Relaxed structures from a DFT study of the aqueous cleavage of the Hf-O bond of Hf(OH)3-OAl(OH)2(H2O) (a cluster model of doped or mixed HfO2) by H3PO4; 3 further explicit waters

They can include metastable forms and fragments. Learned potentials proposed many of the starting structures.

The reactants' complex (1 Al, 16 H, 1 Hf, 14 O and 1 P atoms, singlet), relaxed in B3LYP-D4 in a continuum of water:
33
pbc="F F F"
O -0.756 0.599 1.783
Al -1.764 -0.765 1.217
O -2.741 -0.193 -0.169
O -2.837 -1.422 2.424
O -0.595 -1.879 0.502
Hf 0.6 -1.831 -0.99
O -1.036 -0.865 -2.121
O 1.677 -0.047 -1.679
O 0.778 -3.552 -1.931
O -0.639 4.028 -1.741
P -0.74 2.59 -1.36
O 0.051 2.37 0.018
O -0.217 1.593 -2.392
O -2.258 2.246 -1.021
O 2.728 1.504 0.183
O 1.803 -0.147 2.248
O 2.278 -1.928 0.417
H -1.123 1.15 2.49
H -3.685 -0.402 -0.196
H -2.456 -1.773 3.24
H -0.81 0.084 -2.381
H 3.189 -1.835 0.093
H 2.214 0.44 -0.978
H 0.362 -4.405 -1.742
H -1.823 -0.739 -1.514
H -0.29 1.653 0.648
H 1.054 0.666 -2.034
H 1.899 2.026 0.118
H 2.6 0.994 1.012
H 1.98 -0.288 3.19
H 0.843 0.115 2.168
H -2.448 1.305 -0.703
H 2.164 -1.292 1.201

The products' complex (1 Al, 16 H, 1 Hf, 14 O and 1 P atoms, singlet), relaxed in B3LYP-D4 in a continuum of water:
33
pbc="F F F"
O 1.504 -1.386 -1.22
Al 1.23 0.097 -2.167
O 1.183 -0.328 -3.846
O 2.349 1.355 -1.639
O -0.322 0.816 -1.581
Hf -1.25 -0.647 1.824
O -0.402 -2.101 0.375
O -1.87 1.273 1.966
O -3.005 -1.152 0.903
O 2.907 0.527 3.079
P 2.215 0.334 1.78
O 2.304 1.652 0.901
O 2.922 -0.813 0.943
O 0.726 -0.036 1.898
O -0.322 2.647 0.23
O -2.636 -0.327 -1.645
O -1.408 -1.545 3.574
H 1.851 -2.16 -1.688
H 1.083 0.37 -4.507
H 3.261 1.312 -1.959
H -2.855 -0.615 -0.716
H -2.226 -1.672 4.074
H -2.811 1.497 1.927
H -3.267 -2.079 0.802
H -1.042 -2.603 -0.153
H 2.361 1.525 -0.121
H 2.431 -1.078 0.105
H 0.35 -1.834 -0.254
H -0.334 1.561 -0.879
H 0.571 2.517 0.605
H -0.929 2.238 0.903
H -3.337 0.292 -1.901
H -1.232 0.363 -1.613

An intermediate (1 Al, 16 H, 1 Hf, 14 O and 1 P atoms, singlet), relaxed in B3LYP-D4 in a continuum of water:
33
pbc="F F F"
O -2.204 1.9 0.058
Al -1.204 2.372 1.426
O -1.364 4.003 2.022
O -1.442 1.268 2.783
O 0.446 2.173 0.682
Hf 1.272 0.587 -0.516
O 1.615 -1.154 -1.828
O 2.471 1.684 -1.595
O 2.591 -0.016 0.921
O -0.379 -3.15 1.216
P -0.114 -1.74 1.643
O 1.258 -1.625 2.439
O -1.244 -1.269 2.631
O -0.033 -0.736 0.488
O -1.684 -1.334 -2.7
O -0.016 -3.189 -1.469
O -0.575 0.91 -1.751
H -3.088 1.539 0.203
H -1.239 4.733 1.401
H -1.216 1.586 3.668
H 1.041 -1.976 -1.73
H -1.304 1.282 -1.163
H 3.098 2.152 -2.153
H 3.53 0.214 0.961
H 1.825 -1.041 -2.768
H 1.912 -1.015 1.953
H -1.319 -0.243 2.722
H -1.63 -1.453 -3.66
H -1.162 -2.077 -2.317
H 0.199 -4.072 -1.806
H -0.163 -3.281 -0.488
H -0.957 0.083 -2.16
H 1.077 2.881 0.888

An intermediate (1 Al, 16 H, 1 Hf, 14 O and 1 P atoms, singlet), relaxed in B3LYP-D4 in a continuum of water:
33
pbc="F F F"
O -0.337 0.697 2.453
Al -1.348 -0.697 1.948
O -2.431 -0.146 0.627
O -2.31 -1.439 3.194
O -0.131 -1.66 1.124
Hf 0.84 -1.364 -0.516
O -1.109 -1.16 -1.482
O 1.558 -0.273 -2.36
O 1.368 -3.149 -1.173
O 0.358 3.519 -0.215
P -0.121 2.232 -0.791
O 0.508 0.973 0.035
O 0.223 1.953 -2.24
O -1.685 2.082 -0.551
O 2.292 0.144 2.86
O -1.436 0.337 -3.618
O 2.702 -0.92 0.54
H -0.743 1.463 2.884
H -3.39 -0.197 0.743
H -1.876 -1.727 4.008
H -1.26 -0.64 -2.331
H 2.607 -0.464 1.449
H 2.514 -0.182 -2.499
H 1.263 -4.018 -0.763
H -1.778 -0.838 -0.814
H 0.268 1.011 1.028
H 1.146 0.645 -2.435
H 2.767 0.977 3.007
H 1.331 0.392 2.819
H -0.906 1.066 -3.205
H -2.34 0.678 -3.689
H -1.999 1.224 -0.112
H 3.455 -0.519 0.077

An intermediate (1 Al, 16 H, 1 Hf, 14 O and 1 P atoms, singlet), relaxed in B3LYP-D4 in a continuum of water:
33
pbc="F F F"
O -0.58 0.778 3.143
Al -1.613 -0.525 2.522
O -2.457 0.063 1.075
O -2.667 -1.355 3.612
O -0.312 -1.566 1.782
Hf 1.105 -1.062 0.223
O -0.831 -0.833 -0.861
O 1.931 0.08 -1.436
O 1.493 -2.826 -0.551
O 0.489 3.707 0.91
P 0.102 2.488 0.146
O 0.61 1.151 0.936
O 0.645 2.342 -1.258
O -1.483 2.341 0.142
O 1.389 -0.763 -3.914
O -0.834 0.774 -2.969
O 2.647 -0.899 1.448
H -0.993 1.571 3.514
H -3.421 0.001 1.016
H -2.368 -1.537 4.513
H -1.586 -0.555 -0.276
H 2.907 -0.244 2.107
H 1.802 -0.289 -2.354
H 2.255 -3.413 -0.451
H -0.872 -0.252 -1.681
H 0.229 1.106 1.903
H 1.551 1.015 -1.455
H 2.021 -0.533 -4.615
H 1.223 -1.714 -4.02
H -0.138 0.326 -3.491
H -0.349 1.467 -2.461
H -1.871 1.474 0.479
H -0.025 -2.32 2.322

An intermediate (1 Al, 16 H, 1 Hf, 14 O and 1 P atoms, singlet), relaxed in B3LYP-D4 in a continuum of water:
33
pbc="F F F"
O -1.483 -1.688 1.842
Al -1.414 0.028 1.397
O -2.582 0.281 0.069
O -1.64 1.238 2.658
O 0.219 0.231 0.793
Hf 0.965 0.382 -1.002
O 0.384 2.528 -0.881
O 2.898 0.672 -0.629
O 1.428 0.895 -3.191
O 0.872 -4.15 -1.799
P 0.727 -3.065 -0.795
O 1.685 -3.338 0.437
O -0.754 -3.053 -0.242
O 1.062 -1.659 -1.339
O 1.889 -1.393 2.168
O -0.914 3.437 1.214
O -1.065 0.231 -2.011
H -2.329 -2.05 2.141
H -3.112 1.09 0.101
H -2.509 1.322 3.073
H -0.123 2.883 -0.082
H -1.78 0.242 -1.279
H 3.674 0.681 -1.205
H 0.745 1.176 -3.822
H 0.144 3.058 -1.657
H 1.762 -2.593 1.122
H -0.983 -2.512 0.595
H 2.246 1.357 -3.435
H 1.455 -1.641 2.998
H -1.185 2.695 1.82
H -0.345 4.012 1.748
H -1.22 -0.564 -2.545
H 1.279 -0.733 1.741
